Relaxed structures from a DFT study of an O vacancy near the interface of amorphous HfO2 on monolayer MoS2

They can include metastable forms and reference structures, such as a clean host or a free molecule. Learned potentials proposed many of the starting structures, and made any amorphous part.

A periodic cell (H8Hf46Mo16O95S32, charge +1, net moment 1 μB), relaxed in HSE06+D3(BJ):
197
Lattice="12.6898 0 0 0 10.9897 0 0 0 19.6023" pbc="T T T"
S 7.623 1.371 1.542
S 6.035 4.112 1.545
S 9.23 4.105 1.549
S 1.296 6.858 1.538
S 7.623 6.866 1.528
S 10.815 6.852 1.52
S 2.884 9.624 1.542
S 12.41 9.625 1.521
S 1.287 1.367 1.556
S 4.448 1.373 1.558
S 10.815 1.379 1.573
S 2.867 4.109 1.572
S 12.401 4.106 1.55
S 4.44 6.878 1.567
S 6.036 9.624 1.561
S 9.221 9.639 1.553
Mo 10.824 8.691 3.046
Mo 12.398 0.444 3.093
Mo 2.867 0.455 3.096
Mo 6.041 0.458 3.094
Mo 9.21 0.467 3.088
Mo 1.286 3.194 3.105
Mo 4.46 3.201 3.097
Mo 7.629 3.205 3.074
Mo 10.813 3.214 3.101
Mo 2.872 5.947 3.095
Mo 12.399 5.947 3.073
Mo 6.045 5.951 3.075
Mo 9.214 5.952 3.059
Mo 1.296 8.692 3.066
Mo 4.459 8.704 3.095
Mo 7.624 8.693 3.068
S 1.274 1.356 4.628
S 4.454 1.369 4.634
S 7.621 1.382 4.625
S 10.794 1.371 4.632
S 2.881 4.117 4.641
S 6.053 4.127 4.615
S 9.209 4.135 4.615
S 12.397 4.136 4.631
S 1.291 6.867 4.616
S 4.468 6.865 4.622
S 7.634 6.869 4.601
S 10.796 6.866 4.583
S 2.866 9.605 4.623
S 6.054 9.61 4.63
S 9.227 9.585 4.567
S 12.403 9.583 4.59
H 9.076 10.066 6.677
H 11.351 7.37 6.874
H 8.976 3.414 7.13
O 12.191 7.487 7.327
O 11.957 10.731 7.269
O 2.265 1.83 7.355
H 6.283 5.409 7.388
O 9.19 10.733 7.359
Hf 10.708 1.203 7.546
O 12.049 2.58 7.546
O 6.703 6.269 7.524
O 3.58 6.588 7.633
O 1.587 4.684 7.687
O 4.386 9.717 7.75
O 5.306 3.848 7.819
O 8.913 2.82 7.892
O 1.951 9.792 7.946
O 5.256 1.046 8.138
Hf 3.265 0.446 8.229
Hf 3.603 4.733 8.334
Hf 12.673 9.288 8.33
O 11.031 5.042 8.381
Hf 1.034 2.874 8.496
O 7.621 8.915 8.492
Hf 6.634 2.598 8.632
Hf 0.11 5.843 8.619
Hf 3.258 8.215 8.605
Hf 6.053 10.151 8.78
O 1.281 7.57 9.078
O 7.516 0.637 9.234
Hf 7.205 6.966 9.248
O 10.459 0.725 9.438
O 9.126 6.452 9.444
O 10.757 8.841 9.384
Hf 9.141 10.037 9.411
O 5.316 8.059 9.539
O 2.941 3.197 9.613
O 7.485 4.444 9.552
Hf 9.628 4.431 9.635
O 0.554 4.297 9.961
O 3.02 0.268 10.211
O 3.709 5.546 10.201
O 0.432 9.867 10.245
O 5.96 2.537 10.473
O 12.242 6.599 10.498
O 11.102 3.229 10.63
O 3.072 8.36 10.714
O 5.705 10.606 10.673
Hf 10.245 7.373 10.948
O 8.495 8.56 10.869
O 8.539 2.65 10.972
O 6.474 6.222 11.099
Hf 1.119 0.586 11.225
Hf 0.851 8.1 11.167
Hf 10.291 1.59 11.318
Hf 4.619 7.017 11.292
O 8.88 10.943 11.312
Hf 7.093 1.046 11.383
O 10.27 5.38 11.388
Hf 2.975 3.991 11.512
Hf 6.845 4.15 11.557
Hf 12.208 4.719 11.705
Hf 4.004 10.237 11.768
O 1.534 5.367 12.024
O 1.802 2.309 12.116
O 11.658 8.356 12.12
O 12.035 0.786 12.194
O 4.912 4.215 12.313
O 2.012 10.256 12.416
O 5.165 8.663 12.462
Hf 8.301 9.321 12.769
O 4.514 0.637 12.991
O 6.883 2.411 13.003
O 8.189 4.684 13.027
O 9.32 7.422 12.999
O 1.537 7.897 12.995
O 3.786 6.555 13.129
O 7.083 10.854 13.108
O 9.813 1.717 13.292
O 12.314 3.583 13.396
O 9.971 9.866 13.548
O 12.19 6.164 13.624
O 2.824 4.019 13.711
Hf 1.817 6.092 13.988
Hf 11.081 7.977 14.069
Hf 11.191 0.395 14.151
Hf 1.34 2.619 14.169
O 6.038 5.999 14.196
Hf 8.546 3.031 14.286
Hf 5.048 7.796 14.317
Hf 5.893 0.904 14.397
Hf 8.076 6.308 14.392
O 7.202 8.336 14.366
Hf 1.613 9.466 14.374
Hf 4.672 4.501 14.469
O 12.275 9.631 14.527
O 1.719 0.548 14.652
O 3.556 9.109 14.832
O 4.809 2.51 15.131
O 10.017 6.192 15.138
Hf 11.582 4.798 15.177
O 0.957 4.578 15.319
O 1.334 7.563 15.346
O 12.466 1.767 15.359
O 7.523 1.788 15.505
O 10.198 3.289 15.455
O 7.819 4.555 15.498
O 3.446 5.856 15.472
O 5.723 10.314 15.616
O 10.199 0.562 15.817
O 10.002 8.723 15.872
O 2.271 2.596 16.111
O 5.251 7.836 16.347
O 12.008 6.544 16.421
O 7.867 6.97 16.466
O 5.299 4.53 16.586
Hf 7.07 8.928 16.573
O 1.652 9.685 16.625
Hf 1.29 0.727 16.713
Hf 3.896 9.519 16.838
Hf 11.241 2.099 17.047
Hf 4.249 2.455 17.092
Hf 10.202 7.13 17.115
O 8.099 10.534 17.139
O 11.852 4.088 17.151
Hf 0.84 7.736 17.238
O 3.349 0.539 17.288
Hf 1.239 3.992 17.293
Hf 7.221 5.095 17.322
O 12.086 0.138 17.414
Hf 3.811 5.995 17.445
Hf 10.282 10.2 17.352
Hf 7.762 1.562 17.481
O 1.648 5.931 17.842
O 3.068 7.924 17.786
O 5.821 1.571 17.907
O 11.652 8.465 17.934
O 0.561 2.221 18.009
O 3.266 4.003 18.032
O 7.836 3.447 18.105
O 5.653 9.501 18.114
O 9.752 1.282 18.187
O 9.177 5.676 18.22
O 9.02 8.54 18.258
O 5.681 6.093 18.506
H 5.826 10.385 18.462
H 9.543 4.894 18.639
H 5.845 6.835 19.091
H 8.921 8.421 19.203

A periodic cell (H8Hf46Mo16O95S32), relaxed in HSE06+D3(BJ):
197
Lattice="12.6898 0 0 0 10.9897 0 0 0 19.6023" pbc="T T T"
S 7.62 1.379 1.544
S 6.032 4.118 1.548
S 1.293 6.867 1.538
S 7.621 6.874 1.529
S 10.813 6.858 1.524
S 2.881 9.635 1.543
S 12.408 9.635 1.523
S 1.284 1.375 1.56
S 4.444 1.383 1.561
S 10.813 1.387 1.583
S 2.864 4.116 1.575
S 9.229 4.112 1.555
S 12.399 4.113 1.554
S 4.437 6.888 1.567
S 6.032 9.635 1.563
S 9.218 9.645 1.555
Mo 10.822 8.697 3.045
Mo 2.862 0.464 3.096
Mo 6.038 0.468 3.093
Mo 9.2 0.474 3.089
Mo 12.399 0.45 3.096
Mo 1.282 3.201 3.106
Mo 4.455 3.211 3.098
Mo 7.624 3.212 3.075
Mo 10.811 3.224 3.105
Mo 2.87 5.956 3.091
Mo 6.04 5.959 3.072
Mo 9.21 5.959 3.061
Mo 12.398 5.953 3.073
Mo 1.293 8.7 3.063
Mo 4.454 8.714 3.092
Mo 7.617 8.7 3.067
S 1.273 1.364 4.627
S 4.45 1.378 4.632
S 7.616 1.391 4.624
S 10.788 1.377 4.633
S 2.879 4.128 4.638
S 6.05 4.137 4.612
S 9.205 4.143 4.615
S 12.396 4.146 4.63
S 1.291 6.876 4.611
S 4.465 6.875 4.616
S 7.63 6.877 4.597
S 10.795 6.874 4.58
S 2.863 9.613 4.619
S 6.05 9.62 4.626
S 9.223 9.589 4.562
S 12.402 9.589 4.586
H 9.059 10.077 6.659
H 11.394 7.382 6.821
H 8.959 3.41 7.117
O 2.29 1.874 7.34
O 12.202 7.495 7.332
O 11.942 10.719 7.263
H 6.277 5.416 7.383
O 9.176 10.73 7.355
Hf 10.703 1.198 7.519
O 12.041 2.578 7.539
O 6.699 6.273 7.534
O 3.589 6.591 7.647
O 1.589 4.69 7.693
O 5.305 3.851 7.821
O 4.369 9.731 7.767
O 8.904 2.829 7.889
O 1.942 9.795 7.953
Hf 3.232 0.462 8.247
O 5.237 1.055 8.165
Hf 3.593 4.726 8.328
Hf 12.672 9.294 8.337
O 11.031 5.04 8.377
Hf 1.022 2.852 8.495
O 7.604 8.923 8.496
Hf 6.625 2.599 8.632
Hf 0.114 5.84 8.609
Hf 3.256 8.218 8.611
Hf 6.037 10.164 8.792
O 1.283 7.565 9.083
O 7.509 0.642 9.234
Hf 7.201 6.975 9.251
O 10.437 0.73 9.421
O 9.122 6.451 9.439
O 10.75 8.844 9.388
Hf 9.132 10.039 9.401
O 5.31 8.059 9.547
O 2.952 3.196 9.62
O 7.483 4.439 9.557
Hf 9.625 4.429 9.623
O 0.556 4.293 9.959
O 3.054 0.248 10.236
O 3.707 5.545 10.203
O 0.433 9.847 10.261
O 5.961 2.537 10.482
O 12.239 6.594 10.493
O 11.097 3.231 10.622
O 3.07 8.349 10.723
O 5.722 10.595 10.695
Hf 10.243 7.372 10.941
O 8.489 8.554 10.867
O 8.54 2.647 10.975
O 6.477 6.221 11.1
Hf 1.129 0.59 11.2
Hf 0.856 8.085 11.168
Hf 10.296 1.584 11.302
Hf 4.618 7.01 11.292
O 8.879 10.938 11.308
Hf 7.096 1.046 11.386
O 10.268 5.378 11.382
Hf 2.975 3.989 11.506
Hf 6.849 4.149 11.556
Hf 12.207 4.715 11.694
Hf 4.004 10.23 11.786
O 1.532 5.368 12.023
O 1.809 2.303 12.12
O 11.656 8.344 12.119
O 12.039 0.787 12.179
O 4.914 4.215 12.312
O 2.019 10.249 12.422
O 5.176 8.652 12.468
Hf 8.299 9.317 12.766
O 4.523 0.634 13.004
O 6.885 2.411 13.009
O 8.195 4.682 13.027
O 9.319 7.418 12.999
O 1.538 7.89 13
O 3.787 6.55 13.132
O 7.097 10.857 13.12
O 9.817 1.715 13.282
O 12.318 3.584 13.391
O 9.973 9.862 13.539
O 12.193 6.164 13.63
O 2.824 4.019 13.712
Hf 1.818 6.088 13.989
Hf 11.195 0.394 14.136
Hf 11.081 7.975 14.065
Hf 1.343 2.614 14.163
O 6.042 5.993 14.195
Hf 8.55 3.027 14.283
Hf 5.05 7.788 14.32
Hf 5.9 0.9 14.405
Hf 8.08 6.304 14.393
O 7.206 8.331 14.37
Hf 1.616 9.465 14.37
Hf 4.673 4.499 14.467
O 12.278 9.63 14.518
O 1.726 0.545 14.653
O 3.558 9.101 14.834
O 4.812 2.509 15.131
O 10.022 6.191 15.139
Hf 11.586 4.795 15.177
O 12.469 1.763 15.349
O 0.96 4.576 15.319
O 1.331 7.56 15.349
O 10.204 3.285 15.448
O 7.531 1.788 15.511
O 7.825 4.551 15.498
O 3.45 5.857 15.473
O 5.723 10.307 15.619
O 10.207 0.555 15.805
O 10.006 8.717 15.867
O 2.274 2.594 16.108
O 5.255 7.83 16.349
O 12.011 6.532 16.436
O 7.872 6.964 16.466
O 5.304 4.53 16.579
Hf 7.073 8.919 16.582
O 1.656 9.682 16.625
Hf 1.295 0.724 16.709
Hf 3.9 9.516 16.839
Hf 11.246 2.093 17.039
Hf 4.252 2.454 17.09
O 11.856 4.079 17.147
Hf 10.206 7.128 17.118
O 8.102 10.531 17.127
Hf 0.845 7.732 17.241
O 3.354 0.536 17.283
Hf 1.243 3.989 17.293
Hf 7.228 5.088 17.325
Hf 10.286 10.197 17.345
O 12.09 0.135 17.404
Hf 3.817 5.993 17.449
Hf 7.764 1.556 17.486
O 1.654 5.926 17.839
O 3.069 7.921 17.782
O 5.821 1.57 17.901
O 11.653 8.469 17.925
O 0.565 2.215 18.001
O 3.269 4.001 18.027
O 7.844 3.44 18.1
O 5.655 9.492 18.114
O 9.758 1.272 18.175
O 9.181 5.672 18.215
O 9.019 8.541 18.252
O 5.686 6.073 18.503
H 5.827 10.363 18.491
H 9.542 4.912 18.678
H 5.842 6.737 19.178
H 8.923 8.45 19.202

A periodic cell (H8Hf46Mo16O95S32, charge -1, net moment 1 μB), relaxed in HSE06+D3(BJ):
197
Lattice="12.6898 0 0 0 10.9897 0 0 0 19.6023" pbc="T T T"
S 7.598 1.446 1.512
S 1.33 6.908 1.537
S 7.672 6.927 1.536
S 10.854 6.859 1.512
S 2.923 9.702 1.533
S 6.038 9.729 1.543
S 12.497 9.68 1.5
S 1.323 1.428 1.551
S 10.828 1.378 1.611
S 4.463 1.458 1.557
S 9.261 4.125 1.56
S 12.418 4.127 1.556
S 2.891 4.173 1.573
S 6.058 4.184 1.551
S 4.472 6.956 1.564
S 9.283 9.665 1.587
Mo 10.995 8.692 3.039
Mo 2.897 0.531 3.094
Mo 6.042 0.545 3.098
Mo 12.48 0.461 3.094
Mo 9.12 0.566 3.093
Mo 1.315 3.245 3.105
Mo 10.833 3.234 3.115
Mo 4.479 3.276 3.099
Mo 7.636 3.257 3.08
Mo 2.907 6.009 3.087
Mo 6.072 6.023 3.071
Mo 9.263 5.967 3.062
Mo 12.435 5.972 3.069
Mo 1.357 8.755 3.059
Mo 4.485 8.792 3.087
Mo 7.57 8.781 3.064
S 9.287 9.608 4.515
S 1.312 1.418 4.63
S 10.807 1.366 4.635
S 4.464 1.452 4.639
S 2.906 4.189 4.64
S 6.073 4.209 4.614
S 9.233 4.162 4.622
S 12.422 4.166 4.632
S 1.33 6.917 4.603
S 4.498 6.944 4.608
S 7.679 6.933 4.582
S 10.839 6.884 4.582
S 12.493 9.629 4.604
S 2.907 9.679 4.62
S 6.055 9.699 4.647
S 7.592 1.464 4.668
H 9.087 10.08 6.592
H 11.493 7.349 6.702
H 8.927 3.396 7.1
H 6.271 5.408 7.318
O 12.224 7.467 7.325
O 9.207 10.678 7.345
O 11.992 10.745 7.315
O 2.241 1.806 7.396
Hf 10.7 1.187 7.464
O 6.674 6.256 7.537
O 12.013 2.582 7.617
O 3.572 6.557 7.64
O 1.571 4.651 7.705
O 5.29 3.817 7.827
O 4.382 9.68 7.76
O 8.878 2.835 7.889
O 1.952 9.755 7.962
O 5.243 1.021 8.143
Hf 3.259 0.409 8.216
Hf 3.587 4.704 8.322
Hf 12.673 9.262 8.323
O 11.026 5.028 8.395
Hf 1.014 2.846 8.527
O 7.609 8.888 8.501
Hf 6.628 2.578 8.613
Hf 0.103 5.825 8.609
Hf 3.256 8.181 8.611
Hf 6.051 10.131 8.768
O 1.283 7.534 9.102
O 7.507 0.616 9.219
Hf 7.191 6.939 9.247
O 10.413 0.733 9.395
O 9.115 6.431 9.441
O 10.759 8.826 9.387
Hf 9.142 10.022 9.377
O 5.306 8.029 9.549
O 2.939 3.186 9.631
O 7.467 4.435 9.56
Hf 9.614 4.408 9.622
O 0.559 4.286 9.986
O 3.015 0.25 10.203
O 3.691 5.54 10.196
O 0.435 9.838 10.251
O 5.959 2.514 10.466
O 12.222 6.581 10.492
O 11.092 3.219 10.632
O 3.067 8.345 10.725
O 5.705 10.582 10.667
Hf 10.233 7.357 10.941
O 8.491 8.542 10.867
O 8.53 2.63 10.959
O 6.469 6.204 11.111
Hf 1.116 0.565 11.226
Hf 0.841 8.069 11.17
Hf 10.283 1.565 11.283
Hf 4.612 6.993 11.296
O 8.869 10.921 11.298
Hf 7.089 1.026 11.373
O 10.252 5.364 11.389
Hf 2.947 3.995 11.506
Hf 6.832 4.128 11.554
Hf 12.188 4.711 11.703
Hf 4.001 10.216 11.758
O 1.514 5.385 12.029
O 1.79 2.295 12.119
O 11.648 8.333 12.12
O 12.023 0.768 12.174
O 4.893 4.202 12.301
O 2.019 10.252 12.426
O 5.162 8.647 12.46
Hf 8.289 9.302 12.762
O 4.516 0.605 12.992
O 6.874 2.39 12.998
O 8.178 4.662 13.025
O 9.31 7.405 13
O 1.529 7.894 13.004
O 3.773 6.542 13.132
O 7.082 10.84 13.111
O 9.801 1.704 13.27
O 12.306 3.58 13.395
O 9.959 9.85 13.538
O 12.178 6.161 13.637
O 2.802 4.018 13.707
Hf 1.801 6.089 13.998
Hf 11.173 0.39 14.14
Hf 11.065 7.97 14.074
Hf 1.325 2.612 14.169
O 6.028 5.984 14.182
Hf 8.534 3.01 14.288
Hf 5.042 7.783 14.318
Hf 5.888 0.883 14.406
Hf 8.068 6.29 14.391
O 7.194 8.316 14.362
Hf 1.605 9.46 14.382
Hf 4.655 4.496 14.465
O 12.265 9.628 14.511
O 1.711 0.542 14.65
O 3.547 9.094 14.839
O 4.791 2.496 15.109
O 10.008 6.184 15.143
Hf 11.568 4.792 15.187
O 12.45 1.757 15.345
O 0.944 4.575 15.324
O 10.19 3.276 15.44
O 1.305 7.559 15.354
O 7.512 1.771 15.514
O 7.806 4.54 15.491
O 3.432 5.852 15.47
O 5.709 10.298 15.634
O 10.189 0.544 15.802
O 9.993 8.706 15.868
O 2.25 2.592 16.104
O 5.243 7.813 16.333
O 11.995 6.524 16.449
O 7.863 6.947 16.462
O 5.287 4.52 16.559
Hf 7.069 8.894 16.604
O 1.643 9.679 16.623
Hf 1.279 0.72 16.711
Hf 3.898 9.515 16.845
Hf 11.227 2.083 17.045
Hf 4.233 2.458 17.078
O 11.839 4.07 17.145
Hf 10.191 7.127 17.136
O 8.087 10.519 17.111
O 3.34 0.531 17.269
Hf 1.224 3.987 17.301
Hf 7.221 5.073 17.33
Hf 0.829 7.731 17.254
O 12.076 0.128 17.392
Hf 10.266 10.194 17.36
Hf 7.732 1.534 17.506
Hf 3.805 5.991 17.451
O 1.639 5.925 17.834
O 3.053 7.916 17.766
O 5.793 1.6 17.886
O 11.636 8.471 17.922
O 0.546 2.208 17.994
O 3.251 4.003 18.014
O 7.852 3.422 18.074
O 5.652 9.383 18.123
O 9.742 1.25 18.165
O 9.162 5.661 18.208
O 8.994 8.54 18.253
O 5.674 6.046 18.49
H 9.507 4.953 18.759
H 5.839 10.072 18.768
H 8.911 8.527 19.214
H 5.815 6.615 19.252

A periodic cell (H16Hf92Mo32O191S64, charge +2), relaxed in HSE06+D3(BJ):
395
Lattice="12.6898 10.9897 0 -12.6898 10.9897 0 0 0 19.6023" pbc="T T T"
S 1.297 1.404 1.547
S -0.281 4.145 1.544
S -5.055 6.901 1.527
S -1.864 6.889 1.513
S 1.309 6.9 1.528
S 7.637 6.908 1.522
S -9.794 9.66 1.539
S -3.455 9.675 1.541
S -0.263 9.667 1.51
S 2.9 9.67 1.54
S 9.234 9.682 1.547
S -8.228 12.399 1.544
S -5.054 12.399 1.529
S 7.636 12.402 1.547
S -6.638 15.141 1.533
S -3.443 15.133 1.542
S -1.862 17.882 1.517
S 1.311 17.888 1.539
S -0.268 20.653 1.52
S -3.448 4.143 1.552
S 2.881 4.15 1.558
S 4.455 6.922 1.558
S -6.641 9.66 1.555
S 6.049 9.671 1.563
S -1.858 12.41 1.563
S 1.307 12.401 1.559
S 4.462 12.406 1.563
S 10.825 12.409 1.575
S -0.27 15.135 1.55
S 2.883 15.139 1.579
S 6.048 15.14 1.552
S 4.454 17.906 1.571
Mo -1.85 8.731 3.035
Mo -1.856 19.72 3.043
Mo -0.281 0.484 3.09
Mo 1.299 3.234 3.091
Mo -1.865 3.252 3.103
Mo -6.632 5.992 3.079
Mo -3.462 5.992 3.059
Mo -0.277 5.987 3.065
Mo 2.886 5.988 3.082
Mo 6.057 5.99 3.065
Mo -8.217 8.745 3.093
Mo -5.052 8.732 3.062
Mo 1.31 8.733 3.057
Mo 4.471 8.745 3.091
Mo 7.636 8.734 3.065
Mo -9.81 11.485 3.086
Mo -6.635 11.487 3.083
Mo -3.467 11.494 3.072
Mo -0.278 11.473 3.086
Mo 2.882 11.486 3.101
Mo 6.053 11.49 3.097
Mo 9.223 11.496 3.091
Mo -8.215 14.229 3.081
Mo -5.047 14.232 3.063
Mo -1.863 14.241 3.096
Mo 1.3 14.225 3.111
Mo 4.473 14.231 3.104
Mo 7.642 14.235 3.08
Mo -3.464 16.98 3.054
Mo -0.278 16.976 3.071
Mo 2.886 16.978 3.098
Mo 1.307 19.722 3.066
S 1.289 1.398 4.614
S -3.465 4.177 4.619
S -0.275 4.176 4.624
S 2.899 4.156 4.624
S -5.04 6.912 4.602
S -1.877 6.91 4.577
S 1.306 6.908 4.606
S 4.48 6.902 4.614
S 7.644 6.905 4.596
S -9.81 9.65 4.62
S -3.445 9.626 4.556
S -0.272 9.622 4.58
S 2.878 9.642 4.622
S 6.066 9.648 4.63
S 9.237 9.622 4.567
S -6.619 9.653 4.624
S -8.221 12.4 4.622
S -5.053 12.409 4.612
S -1.888 12.391 4.619
S 1.286 12.382 4.633
S 4.469 12.399 4.642
S 7.635 12.411 4.63
S 10.81 12.398 4.638
S -6.623 15.154 4.603
S -3.468 15.161 4.609
S -0.284 15.167 4.63
S 2.895 15.152 4.647
S 6.067 15.159 4.622
S -1.884 17.894 4.578
S 1.302 17.898 4.618
S 4.482 17.899 4.625
S -0.277 20.614 4.59
H -3.603 10.061 6.674
H 9.029 10.114 6.682
H -1.356 7.464 6.869
H -1.363 18.379 6.864
H -3.709 14.373 7.111
H -3.679 3.431 7.161
O -0.81 10.673 7.238
O -0.521 7.544 7.34
O 12.005 10.757 7.34
O 2.498 13.104 7.251
O -0.663 13.559 7.343
O -0.525 18.486 7.325
O -3.547 10.739 7.353
O 9.219 10.756 7.369
O -10.484 12.701 7.357
H -6.334 16.408 7.428
H 6.275 16.408 7.398
O -5.952 6.26 7.525
Hf -1.997 12.178 7.52
O -0.613 2.583 7.623
O 1.622 4.767 7.577
O 6.68 6.314 7.581
Hf 10.725 12.205 7.577
O 1.557 15.759 7.628
O 3.613 17.55 7.604
O 3.614 6.669 7.657
O -8.304 9.659 7.751
O 4.299 9.854 7.829
O -7.371 14.847 7.81
O 5.332 14.875 7.809
O -3.781 13.772 7.867
O 8.957 13.834 7.928
O -10.737 9.741 7.973
O 1.902 9.834 7.963
O -7.444 12 8.111
Hf -9.419 11.37 8.216
Hf 3.678 4.824 8.32
Hf 3.097 11.57 8.332
O 5.176 12.119 8.274
Hf 0.994 13.86 8.341
Hf 3.571 15.668 8.272
Hf 1.133 3.039 8.352
O -1.678 5.052 8.359
Hf -0.032 9.33 8.391
O -1.689 16.002 8.351
Hf -0.024 20.249 8.355
O -5.064 8.888 8.496
O 7.561 9.012 8.484
Hf 0.064 5.891 8.589
Hf 3.232 8.301 8.632
Hf -6.051 13.564 8.62
Hf 0.089 16.817 8.584
Hf 3.268 19.135 8.618
Hf 6.595 13.601 8.672
Hf -6.63 10.12 8.753
Hf 5.977 10.251 8.848
O 1.275 7.567 9.061
O 1.278 18.519 9.086
O -5.181 11.608 9.232
O 7.505 11.678 9.247
Hf -5.485 6.943 9.262
Hf 7.201 7.091 9.263
O 1.062 12.124 9.297
O -1.949 8.828 9.419
Hf -3.55 10.024 9.408
Hf 9.111 10.063 9.415
O -2.225 11.699 9.424
O -3.602 17.423 9.445
O -1.962 19.836 9.389
O 2.912 3.214 9.538
O -3.561 6.432 9.457
O 10.473 11.716 9.466
O -5.198 15.337 9.537
Hf -3.068 4.413 9.634
O -7.378 8.033 9.559
O 5.293 8.122 9.565
O 2.961 14.198 9.614
Hf -3.076 15.399 9.616
O 7.485 15.442 9.587
O 0.547 4.285 9.889
O 0.542 15.251 9.899
O 3.683 16.564 10.149
O 3.745 5.508 10.208
O -9.795 11.293 10.195
O 0.431 9.755 10.346
O 3.174 11.183 10.33
O 0.439 20.824 10.281
O -0.47 6.561 10.468
O -6.742 13.494 10.46
O 5.963 13.551 10.534
O -0.485 17.559 10.473
O -1.561 3.194 10.626
O -7.026 10.614 10.63
O -1.598 14.19 10.597
O -9.627 8.349 10.742
O 3.054 8.301 10.737
O 8.456 8.551 10.846
O 5.79 10.588 10.784
O -4.21 8.541 10.878
Hf -2.471 18.344 10.936
O 6.473 6.203 11.05
Hf -2.461 7.354 10.966
O -4.151 13.599 10.998
O 8.555 13.656 11.012
O -6.206 6.228 11.129
Hf 0.867 8.007 11.181
Hf 1.179 11.536 11.193
Hf 0.84 18.996 11.176
Hf 4.623 7.019 11.288
O -3.801 10.92 11.307
O 8.866 10.941 11.321
Hf -2.377 12.545 11.314
Hf 10.277 12.575 11.35
Hf 4.607 17.948 11.309
O -2.412 5.347 11.397
Hf -11.55 11.447 11.367
Hf -5.585 12.024 11.371
Hf 7.095 12.063 11.44
O -2.428 16.343 11.372
Hf 2.97 3.976 11.489
Hf 2.954 14.988 11.474
Hf -5.849 15.116 11.532
Hf 6.846 15.162 11.59
Hf -0.482 4.683 11.678
Hf -8.651 10.188 11.742
Hf -0.489 15.672 11.651
Hf 4.043 10.221 11.875
O 1.531 5.364 11.981
O 1.516 16.401 11.976
O 1.759 2.293 12.06
O -1.033 8.278 12.138
O 1.808 13.3 12.107
O -1.045 19.309 12.111
O -0.671 0.75 12.227
O -0.633 11.766 12.189
O -7.789 15.162 12.297
O 4.889 15.271 12.294
O -7.52 8.649 12.459
O 5.22 8.609 12.49
O -10.64 10.231 12.491
O 2.067 10.229 12.47
Hf -4.381 9.304 12.775
Hf 8.257 9.304 12.767
O -3.379 7.402 13.012
O 1.537 7.868 13.02
O -8.197 11.575 12.985
O -5.825 13.375 12.995
O 6.874 13.432 13.05
O -4.51 15.648 13.008
O -3.398 18.392 12.974
O 1.506 18.883 13.019
O -4.491 4.691 13.057
O 3.779 6.519 13.107
O -5.622 10.826 13.081
O 4.556 11.643 13.052
O 7.133 10.884 13.185
O 3.767 17.566 13.161
O -2.868 12.676 13.287
O 9.802 12.694 13.321
O -0.377 3.565 13.384
O -0.37 14.577 13.368
O -2.702 9.843 13.537
O 9.942 9.835 13.54
O -0.482 6.134 13.639
O -0.501 17.154 13.636
O 2.803 3.988 13.68
O 2.802 15.025 13.691
Hf 1.808 6.07 13.985
Hf 1.794 17.062 13.988
Hf -1.604 7.95 14.078
Hf -1.472 11.361 14.135
Hf 1.339 13.596 14.149
Hf -1.639 18.943 14.059
Hf 1.315 2.6 14.169
O 6.035 5.947 14.178
O -6.663 5.998 14.21
Hf 11.156 11.349 14.177
Hf 5.034 7.731 14.333
Hf -7.639 7.805 14.328
Hf -4.143 13.992 14.262
Hf 8.542 14.028 14.317
Hf 4.663 4.458 14.446
Hf -4.619 6.305 14.415
O -5.485 8.33 14.378
O 7.191 8.307 14.375
Hf 1.623 9.449 14.379
Hf -6.805 11.865 14.382
Hf -4.623 17.267 14.38
Hf 1.591 20.411 14.432
O -0.406 9.6 14.533
Hf 5.914 11.897 14.464
Hf 4.651 15.495 14.474
O -0.443 20.585 14.539
O -11.011 11.512 14.652
O 1.714 11.527 14.659
O 3.58 9.098 14.825
O -9.147 9.092 14.857
O -2.671 6.178 15.149
O -7.9 13.463 15.113
O 4.809 13.514 15.147
O -2.68 17.179 15.121
Hf -1.107 4.786 15.19
Hf -1.116 15.774 15.164
O 0.959 4.548 15.319
O -0.226 12.756 15.34
O 0.942 15.553 15.313
O -0.246 1.759 15.367
O 3.462 5.84 15.447
O 1.363 7.534 15.36
O -2.497 14.266 15.434
O 1.335 18.517 15.376
O -2.492 3.283 15.477
O -4.876 4.556 15.525
O -5.171 12.75 15.485
O -4.866 15.515 15.485
O 3.415 16.809 15.493
O -6.97 10.284 15.598
O 7.533 12.791 15.555
O 5.726 10.312 15.672
O -2.481 11.532 15.8
O 10.177 11.534 15.841
O -2.687 8.705 15.875
O 9.96 8.716 15.886
O 2.26 2.571 16.103
O 2.272 13.582 16.104
O -0.673 6.532 16.421
O -7.45 7.82 16.36
O 5.261 7.807 16.351
O -0.702 17.519 16.43
O 7.862 6.932 16.459
O -4.828 6.966 16.486
Hf -5.626 8.916 16.58
Hf 7.084 8.902 16.588
O -11.064 9.663 16.642
O 1.67 9.671 16.629
O -7.393 15.483 16.566
O 5.292 15.525 16.605
Hf -11.418 11.701 16.72
Hf 1.299 11.708 16.708
Hf 3.912 9.51 16.839
Hf -8.804 9.494 16.859
Hf -1.449 13.073 17.027
Hf -1.459 2.089 17.062
Hf -2.476 7.122 17.126
O -4.588 10.515 17.129
Hf -8.445 13.416 17.08
Hf 4.241 13.448 17.104
O -0.849 15.062 17.14
Hf -2.514 18.101 17.111
O -0.833 4.077 17.166
Hf 0.857 7.722 17.241
O 8.086 10.528 17.178
Hf 1.241 3.971 17.297
Hf -5.477 5.093 17.348
Hf -2.399 10.189 17.342
O -9.355 11.506 17.288
O 3.355 11.52 17.287
Hf 1.227 14.97 17.286
Hf -5.475 16.051 17.308
Hf 0.813 18.698 17.261
Hf 3.815 5.975 17.432
Hf 10.259 10.184 17.378
O -0.595 11.115 17.398
O 12.07 11.113 17.42
Hf -4.925 12.53 17.461
Hf 7.752 12.549 17.528
Hf 3.8 16.968 17.459
O 1.66 5.909 17.837
O 3.079 7.903 17.78
O 3.054 18.898 17.806
O -1.022 8.454 17.932
O -6.87 12.529 17.884
O 5.808 12.572 17.929
O 1.625 16.904 17.86
O -1.075 19.439 17.946
O 0.558 2.202 18.016
O 3.269 3.977 18.02
O 0.556 13.2 17.999
O 3.249 14.985 18.046
O 5.662 9.428 18.138
O -7.043 9.509 18.114
O -4.859 14.408 18.098
O 7.832 14.439 18.138
O -3.509 5.673 18.228
O -2.936 12.253 18.169
O 9.75 12.266 18.212
O -3.524 16.639 18.214
O -3.649 8.537 18.269
O 8.969 8.506 18.255
H -6.876 10.403 18.442
O -7.021 6.088 18.524
O 5.675 6.057 18.499
H 5.851 10.285 18.538
H -3.152 15.862 18.637
H -3.146 4.892 18.652
H -6.865 6.822 19.122
H 5.839 6.814 19.066
H -3.738 8.42 19.216
H 8.838 8.361 19.194
